Relaxed structures: Ibam Na3AgO2(001) on I4mm BaSrTi2O6(110) [perovskite (100)]

1 cell of Na3AgO2(001) on 2 of BaSrTi2O6(110), with [100] along [1-11]; the film is strained by +4.0% and +3.4% in the plane and −2.0% along its normal. The learned potential PET-MAD placed the film on the substrate, for up to three pairs of terminations. DFT then relaxed up to 6 Å on each side of the interface, with the rest of the substrate held and the rest of the film rigid, and the same atoms of each slab alone.

The strained slab of Ibam Na3AgO2(001) alone (16 Ag, 48 Na and 32 O atoms), relaxed in r2SCAN+rVV10:
96
Lattice="5.5915 0 0 -0.0577 11.1829 0 0 0 35.84" pbc="T T F"
Na 4.199 1.512 6.791
Na 0.982 4.818 6.886
Na 1.77 9.391 6.891
O 2.839 0.056 7.911
Ag 1.401 1.518 7.87
O 5.553 2.979 7.909
Ag 4.167 7.112 7.857
O 2.682 5.667 8.022
O 0.06 8.556 8.022
Na 4.219 4.435 9.197
Na 4.115 9.788 9.2
Na 1.37 7.111 9.286
Na 4.195 1.521 9.479
Na 1.469 4.206 9.459
Na 1.272 10.018 9.459
O 5.471 0.051 10.786
Ag 1.399 1.521 10.79
O 2.918 2.99 10.785
O 0.083 5.593 10.758
Ag 4.166 7.112 10.754
O 2.657 8.631 10.759
Na 4.194 1.522 12.207
Na 1.384 4.214 12.207
Na 4.179 4.42 12.207
Na 1.37 7.112 12.208
Na 4.151 9.806 12.208
Na 1.355 10.011 12.207
O 2.918 0.034 13.637
Ag 1.398 1.522 13.635
O 5.473 3.012 13.636
O 2.66 5.618 13.635
Ag 4.165 7.112 13.636
O 0.077 8.605 13.634
Na 4.194 1.521 15.064
Na 1.384 4.214 15.064
Na 4.18 4.42 15.063
Na 1.37 7.113 15.064
Na 4.151 9.805 15.063
Na 1.355 10.012 15.064
O 5.485 0.027 16.491
Ag 1.398 1.52 16.493
O 2.902 3.013 16.49
O 0.094 5.625 16.493
Ag 4.165 7.113 16.491
O 2.648 8.603 16.492
Na 4.194 1.522 17.92
Na 1.384 4.214 17.92
Na 4.179 4.42 17.92
Na 1.37 7.112 17.921
Na 4.151 9.806 17.921
Na 1.355 10.011 17.92
O 2.918 0.034 19.35
Ag 1.398 1.522 19.348
O 5.473 3.012 19.349
O 2.66 5.618 19.348
Ag 4.165 7.112 19.349
O 0.077 8.605 19.347
Na 4.194 1.521 20.777
Na 1.384 4.214 20.777
Na 4.18 4.42 20.777
Na 1.37 7.113 20.777
Na 4.151 9.805 20.776
Na 1.355 10.012 20.777
O 5.485 0.027 22.204
Ag 1.398 1.52 22.206
O 2.902 3.013 22.204
O 0.094 5.625 22.206
Ag 4.165 7.113 22.205
O 2.648 8.603 22.206
Na 4.194 1.522 23.633
Na 1.384 4.214 23.633
Na 4.179 4.42 23.633
Na 1.37 7.112 23.634
Na 4.151 9.806 23.634
Na 1.355 10.011 23.633
O 2.648 5.639 25.041
Ag 4.165 7.11 25.042
O 0.089 8.581 25.041
O 2.905 0.011 25.069
Ag 1.399 1.521 25.08
O 5.484 3.031 25.067
Na 4.103 4.418 26.367
Na 1.372 7.111 26.364
Na 4.232 9.803 26.369
Na 4.193 1.518 26.55
Na 1.346 4.208 26.629
Na 1.397 10.015 26.631
O 5.504 0.062 27.786
O 2.885 2.977 27.787
O 0.029 5.656 27.896
Ag 4.168 7.111 27.937
O 2.712 8.564 27.895
Ag 1.4 1.519 27.957
Na 4.571 3.852 28.958
Na 3.777 10.35 28.964
Na 1.376 7.102 29.054

The interface (16 Ag, 10 Ba, 48 Na, 92 O, 10 Sr and 20 Ti atoms), relaxed in r2SCAN+rVV10:
196
Lattice="5.5915 0 0 -0.0577 11.1829 0 0 0 56" pbc="T T F"
O 4.052 1.434 7.12
O 1.283 1.476 7.126
O 1.266 4.208 7.114
O 4.03 4.243 7.132
O 4.023 7.026 7.12
O 1.254 7.067 7.126
O 1.237 9.8 7.114
O 4.001 9.834 7.132
Ti 2.86 0.03 7.233
Ti 0.057 2.826 7.23
Ti 2.831 5.622 7.233
Ti 0.028 8.417 7.23
Ba 5.584 0.033 9.033
Sr 2.8 2.828 8.954
Ba 5.555 5.625 9.033
Sr 2.772 8.42 8.954
O 2.732 0.042 9.091
O 5.501 2.837 9.09
O 2.703 5.633 9.091
O 5.472 8.428 9.09
Ti 2.846 0.019 11.084
O 1.296 1.448 11.074
O 4.104 1.436 11.057
Ti 0.034 2.813 11.083
O 1.292 4.233 11.072
O 4.089 4.256 11.063
Ti 2.817 5.61 11.084
O 1.267 7.039 11.074
O 4.075 7.027 11.057
Ti 0.005 8.404 11.083
O 1.263 9.825 11.072
O 4.06 9.847 11.063
O 2.739 0.049 13.029
Sr 5.584 0.007 13.029
Ba 2.758 2.819 13.029
O 5.528 2.852 13.029
O 2.711 5.64 13.029
Sr 5.556 5.599 13.029
Ba 2.729 8.411 13.029
O 5.499 8.443 13.029
O 1.331 1.457 15.001
O 4.134 1.45 15.006
Ti -0.013 2.795 15.001
O 1.324 4.246 14.995
O 4.112 4.253 15.001
Ti 2.768 5.59 15.001
O 1.302 7.048 15.001
O 4.105 7.042 15.006
Ti -0.042 8.386 15.001
O 1.295 9.837 14.995
O 4.084 9.844 15.001
Ti 2.739 11.182 15.001
Ba 5.568 0.024 16.972
O 2.747 0.056 16.972
Sr 2.774 2.803 16.972
O 5.521 2.845 16.972
O 2.718 5.647 16.972
Ba 5.539 5.615 16.972
Sr 2.745 8.394 16.972
O 5.492 8.436 16.972
O 1.331 1.457 18.944
O 4.134 1.45 18.939
Ti -0.013 2.795 18.944
O 1.324 4.246 18.949
O 4.112 4.253 18.944
Ti 2.768 5.59 18.944
O 1.302 7.048 18.944
O 4.105 7.042 18.939
Ti -0.042 8.386 18.944
O 1.295 9.837 18.949
O 4.084 9.844 18.944
Ti 2.739 11.182 18.944
O 2.725 0.05 20.903
Sr 5.582 0.033 20.888
Ba 2.751 2.83 20.885
O 5.526 2.865 20.893
Sr 5.559 5.607 20.895
O 2.699 5.651 20.913
Ba 2.729 8.411 20.884
O 5.502 8.44 20.912
Ti 2.792 0.021 22.89
O 4.125 1.447 22.872
O 1.327 1.469 22.901
Ti 5.56 2.855 22.936
O 1.329 4.253 22.914
O 4.119 4.27 22.877
Ti 2.782 5.604 22.923
O 4.116 7.042 22.91
O 1.31 7.06 22.928
Ti -0.039 8.412 22.92
O 1.294 9.842 22.892
O 4.083 9.85 22.887
Sr 2.734 2.752 24.645
Sr 2.759 8.408 24.604
O 2.742 0.071 24.825
Ba 5.559 0.125 24.807
O 5.438 2.875 24.806
O 2.728 5.648 24.845
O 5.475 8.478 24.848
Ba 0.002 5.661 24.937
Na 3.185 4.9 26.819
Na 0.218 9.007 26.948
Na 2.98 10.979 26.944
O 5.165 0.035 27.729
Ag 0.926 1.646 27.7
O 2.388 3.111 27.745
O 4.99 5.911 27.841
Ag 3.62 7.452 27.834
O 2.264 8.982 27.822
Na 0.786 4.365 28.936
Na 3.813 1.779 29.067
Na 0.905 7.257 29.199
Na 3.817 10.021 29.32
Na 1.004 10.294 29.29
Na 3.659 4.6 29.355
O 2.541 0.295 30.632
Ag 1.011 1.789 30.612
O 5.058 3.249 30.606
O 2.226 5.863 30.633
Ag 3.747 7.351 30.665
O 5.281 8.836 30.654
Na 3.797 1.77 32.071
Na 0.987 4.463 32.071
Na 3.782 4.669 32.07
Na 0.972 7.362 32.07
Na 3.753 10.054 32.07
Na 0.957 10.261 32.07
O 5.087 0.276 33.498
Ag 1 1.769 33.499
O 2.504 3.262 33.497
O 5.288 5.875 33.5
Ag 3.767 7.362 33.498
O 2.25 8.852 33.499
Na 3.797 1.771 34.927
Na 0.987 4.463 34.926
Na 3.782 4.669 34.927
Na 0.972 7.362 34.927
Na 3.754 10.055 34.927
Na 0.958 10.261 34.926
O 2.521 0.283 36.356
Ag 1 1.771 36.355
O 5.075 3.261 36.355
O 2.263 5.867 36.354
Ag 3.767 7.361 36.356
O 5.271 8.854 36.353
Na 3.797 1.77 37.784
Na 0.987 4.463 37.784
Na 3.782 4.669 37.783
Na 0.972 7.362 37.783
Na 3.753 10.054 37.783
Na 0.957 10.261 37.783
O 5.087 0.276 39.211
Ag 1 1.769 39.212
O 2.504 3.262 39.21
O 5.288 5.875 39.213
Ag 3.767 7.362 39.211
O 2.25 8.852 39.212
Na 3.797 1.771 40.64
Na 0.987 4.463 40.639
Na 3.782 4.669 40.64
Na 0.972 7.362 40.64
Na 3.754 10.055 40.64
Na 0.958 10.261 40.64
O 2.521 0.283 42.069
Ag 1 1.771 42.068
O 5.075 3.261 42.069
O 2.263 5.867 42.068
Ag 3.767 7.361 42.069
O 5.271 8.854 42.067
Na 3.797 1.77 43.497
Na 0.987 4.463 43.497
Na 3.782 4.669 43.496
Na 0.972 7.362 43.496
Na 3.753 10.054 43.496
Na 0.957 10.261 43.496
O 5.075 0.296 44.904
Ag 1.001 1.768 44.905
O 2.516 3.239 44.904
O 5.275 5.851 44.932
Ag 3.768 7.361 44.944
O 2.262 8.872 44.931
Na 3.799 1.769 46.227
Na 1.068 4.461 46.233
Na 0.881 10.259 46.23
Na 0.971 7.359 46.413
Na 3.824 4.673 46.494
Na 3.716 10.049 46.492
O 2.282 5.903 47.649
O 5.255 8.818 47.65
O 2.456 0.313 47.76
Ag 1.003 1.768 47.8
O 5.139 3.221 47.758
Ag 3.77 7.36 47.82
Na 0.613 5.008 48.827
Na 1.349 9.693 48.822
Na 3.803 1.76 48.917
